Relaxed surfaces of Na2TeO3 (P21/c)

Miller indices refer to the conventional cell with roughly a = 4.8 Å, b = 10.2 Å, c = 6.8 Å, beta = 91.7°. A slab's termination, or an adsorbate's site, needn't be the most stable one. Unless it was free, the lattice is the bulk crystal's, which may come from another functional.

A (011) slab (16 Na, 24 O and 8 Te atoms), relaxed in r2SCAN+rVV10:
48
Lattice="4.9001 0 0 -0.2543 12.2056 0 0 0 25.4834" pbc="T T F"
Te 1.59 1.908 7.517
O 3.445 1.966 7.511
O 1.28 3.694 7.99
Na 3.838 4.134 8.137
O 3.285 6.43 8.442
Te 1.418 6.598 8.411
O 1.281 8.453 8.721
Na 3.759 8.668 8.769
Na 1.234 10.877 9.112
O 1.374 1.101 9.218
Na 3.902 1.032 9.542
O 3.748 10.825 9.534
O 1.135 6.062 10.193
Na 1.295 3.648 10.257
O 3.775 3.559 10.536
Na 3.684 6.038 10.751
Na 1.18 8.239 11.201
O 3.652 8.534 11.241
Te 3.553 10.417 11.366
O 1.675 10.58 11.387
Na 1.359 0.626 11.829
O 3.869 1.067 11.939
Te 3.667 2.91 12.292
O 1.79 2.859 12.453
O 3.11 5.594 13.03
Te 1.233 5.543 13.192
O 1.031 7.386 13.544
Na 3.541 7.828 13.655
O 2.971 10.079 14.096
Te 1.093 10.241 14.118
O 0.993 12.125 14.243
Na 3.72 0.214 14.283
Na 1.216 2.415 14.732
O 1.125 4.895 14.948
Na 3.605 4.805 15.226
O 3.766 2.391 15.29
Na 0.998 7.421 15.941
O 0.898 9.834 15.949
O 3.526 7.353 16.265
Na 3.412 9.782 16.371
Na 0.887 11.991 16.715
O 3.619 0 16.763
O 1.615 2.024 17.041
Te 3.482 1.855 17.072
Na 1.062 4.32 17.346
O 3.62 4.76 17.493
O 1.455 6.487 17.973
Te 3.31 6.546 17.967

A (100) slab (24 Na, 36 O and 12 Te atoms), relaxed in r2SCAN+rVV10:
72
Lattice="6.7723 0 0 0 10.1576 0 0 0 27.266" pbc="T T F"
Te 4.692 0.787 7.497
O 5.952 2.182 7.454
O 2.566 2.897 7.454
Te 1.306 4.292 7.497
Na 1.133 0.926 7.551
Na 4.519 4.153 7.551
O 2.45 5.781 7.579
O 5.837 9.456 7.579
Na 4.098 7.533 7.669
Na 0.712 7.703 7.669
O 5.87 6.037 8.026
O 2.483 9.2 8.026
O 4.38 0.941 9.352
O 0.993 4.138 9.352
Na 6.156 2.482 9.899
Na 2.77 2.597 9.899
Te 5.72 5.896 9.901
Te 2.334 9.34 9.901
O 1.163 0.659 9.976
O 4.549 4.42 9.976
Na 2.472 5.954 10.001
Na 5.858 9.283 10.001
O 4.425 7.27 10.073
O 1.039 7.967 10.073
O 5.741 2.206 12.297
O 2.355 2.873 12.297
Na 0.908 0.88 12.386
Na 4.295 4.199 12.386
O 2.227 5.725 12.403
Na 3.984 7.571 12.433
Na 0.598 7.665 12.433
O 5.614 9.511 12.403
Te 4.449 0.835 12.451
Te 1.063 4.244 12.451
O 5.713 6.044 12.947
O 2.327 9.192 12.947
O 4.261 0.966 14.319
O 0.875 4.113 14.319
Na 5.99 2.493 14.833
Na 2.604 2.586 14.833
Te 5.526 5.914 14.815
Te 2.14 9.322 14.815
O 0.975 0.647 14.863
O 4.361 4.432 14.863
Na 2.294 5.959 14.88
Na 5.68 9.278 14.88
O 4.233 7.284 14.969
O 0.847 7.952 14.969
O 5.55 2.191 17.193
O 2.163 2.888 17.193
Na 0.73 0.875 17.265
Na 4.116 4.204 17.265
O 2.039 5.738 17.29
O 5.425 9.499 17.29
Te 4.254 0.817 17.365
Te 0.868 4.261 17.365
Na 3.819 7.561 17.367
Na 0.432 7.675 17.367
O 5.595 6.02 17.914
O 2.209 9.217 17.914
O 4.105 0.958 19.24
O 0.719 4.121 19.24
Na 5.877 2.454 19.597
Na 2.491 2.624 19.597
O 0.752 0.702 19.687
O 4.138 4.377 19.687
Na 2.069 6.004 19.715
Na 5.455 9.232 19.715
Te 5.283 5.866 19.769
O 4.022 7.26 19.812
O 0.636 7.976 19.812
Te 1.897 9.37 19.769

A (001) slab (16 Na, 24 O and 8 Te atoms), relaxed in r2SCAN+rVV10:
48
Lattice="4.9001 0 0 0 10.1576 0 0 0 29.7344" pbc="T T F"
O 3.254 9.339 7.625
Te 1.398 9.397 7.646
O 1.188 0.685 8.845
O 1.123 8.018 8.893
Na 3.725 0.88 8.996
Na 3.684 7.758 9.233
Na 1.218 2.396 10.507
O 3.165 6.022 10.743
Te 1.301 5.865 10.79
Na 1.159 9.278 10.821
O 3.725 2.198 10.856
O 3.637 9.504 11.008
O 1.174 4.383 11.958
O 1.008 7.214 12.066
Te 3.551 0.837 12.154
Na 3.64 4.185 12.151
O 1.672 0.944 12.276
Na 3.555 7.553 12.506
Na 1.101 2.571 13.833
Na 1.05 5.939 14.047
O 3.622 2.861 14.151
O 2.978 9.183 14.21
O 3.526 5.715 14.254
Te 1.102 9.321 14.312
Te 3.417 4.243 15.423
O 0.993 0.636 15.48
O 1.541 4.104 15.524
O 0.897 7.94 15.583
Na 3.469 0.86 15.688
Na 3.417 7.65 15.901
Na 0.964 2.475 17.228
O 2.847 6.023 17.459
Te 0.968 5.916 17.581
Na 0.879 9.264 17.584
O 3.511 2.135 17.669
O 3.345 9.462 17.777
O 0.881 4.426 18.726
Te 3.218 0.787 18.945
Na 3.36 4.199 18.913
O 0.794 7.277 18.878
O 1.354 0.943 18.991
Na 3.301 7.474 19.228
Na 0.835 2.679 20.501
Na 0.794 5.959 20.739
O 3.396 2.939 20.842
O 3.331 5.764 20.889
O 1.265 4.26 22.109
Te 3.121 4.318 22.088

A (012) slab (32 Na, 48 O and 16 Te atoms), relaxed in r2SCAN+rVV10 with the first 53 atoms held:
96
Lattice="4.9001 0 0 -0.2543 21.4128 0 0 0 30.5751" pbc="T T F"
Te 1.228 5.963 11.766
O 3.514 16.489 11.815
O 0.905 19.006 12.34
Na 1.232 2.572 12.393
Na 1.105 13.358 12.367
O 1.033 7.673 12.549
O 3.613 13.74 12.602
O 3.74 2.407 12.811
Na 3.541 8.055 12.784
Na 3.414 18.841 12.758
O 1.132 4.924 13.336
Te 3.417 15.45 13.385
O 1.541 15.364 13.534
Na 3.604 4.751 13.556
O 2.977 10.11 13.831
Na 0.915 20.878 13.757
O 3.387 21.148 13.83
Te 1.101 10.268 13.898
Te 3.545 1.508 14.463
O 1.668 1.666 14.531
O 1.005 12.041 14.532
Na 3.477 12.311 14.604
Na 1.042 7.025 14.805
O 2.85 17.824 14.827
O 3.514 6.852 15.025
Te 0.974 17.739 14.976
Na 1.105 3.721 15.577
O 0.905 9.369 15.55
Na 0.977 14.348 15.604
O 3.613 4.103 15.812
O 0.778 19.449 15.759
Na 3.414 9.204 15.968
O 3.486 14.183 16.021
Na 3.287 19.831 15.994
O 0.877 16.7 16.547
Te 3.417 5.813 16.595
O 1.541 5.727 16.744
Na 3.35 16.527 16.766
O 2.977 0.473 17.041
Na 0.915 11.241 16.968
O 3.387 11.511 17.04
Te 1.101 0.631 17.109
O 1.005 2.404 17.742
Te 3.29 13.284 17.673
O 1.414 13.442 17.741
Na 3.477 2.674 17.814
O 2.85 8.187 18.038
Na 0.787 18.801 18.016
Te 0.974 8.102 18.187
O 3.26 18.628 18.235
Na 0.977 4.711 18.814
Na 0.85 15.496 18.788
O 0.651 21.145 18.761
O 3.213 8.145 7.586
Te 1.357 8.211 7.593
O 1.154 9.973 8.241
Na 3.691 10.21 8.315
Te 1.313 15.728 8.53
O 3.168 15.783 8.524
O 1.083 7.32 9.229
Na 1.191 12.191 9.247
O 1.012 17.333 9.455
Na 3.634 7.183 9.624
O 3.704 12.06 9.647
Na 3.565 17.706 9.695
O 1.101 14.514 9.967
Na 3.626 14.373 10.266
Na 1.136 9.161 10.612
O 3.616 9.405 10.714
O 3.007 19.813 10.654
Te 1.139 19.957 10.717
Te 3.532 11.189 11.311
O 1.258 0.283 11.439
O 1.653 11.338 11.389
Na 3.739 0.497 11.51
O 3.094 6.03 11.618
Na 1.034 16.653 11.62
O 0.792 9.807 18.981
O 3.395 15.876 18.968
Na 3.171 21.004 19.133
Na 3.313 10.095 19.247
O 3.524 4.517 19.335
O 0.89 7.022 19.72
O 1.242 17.479 19.837
Te 3.096 17.541 19.779
Na 3.371 6.84 19.949
Na 0.905 1.628 20.072
O 3.383 1.824 20.154
Te 3.252 3.542 20.924
O 1.385 3.713 20.95
Na 0.806 9.069 21.168
O 3.342 8.927 21.36
Na 0.861 5.83 21.918
O 3.418 6.206 22.154
Te 3.139 7.892 22.932
O 1.282 7.838 22.971
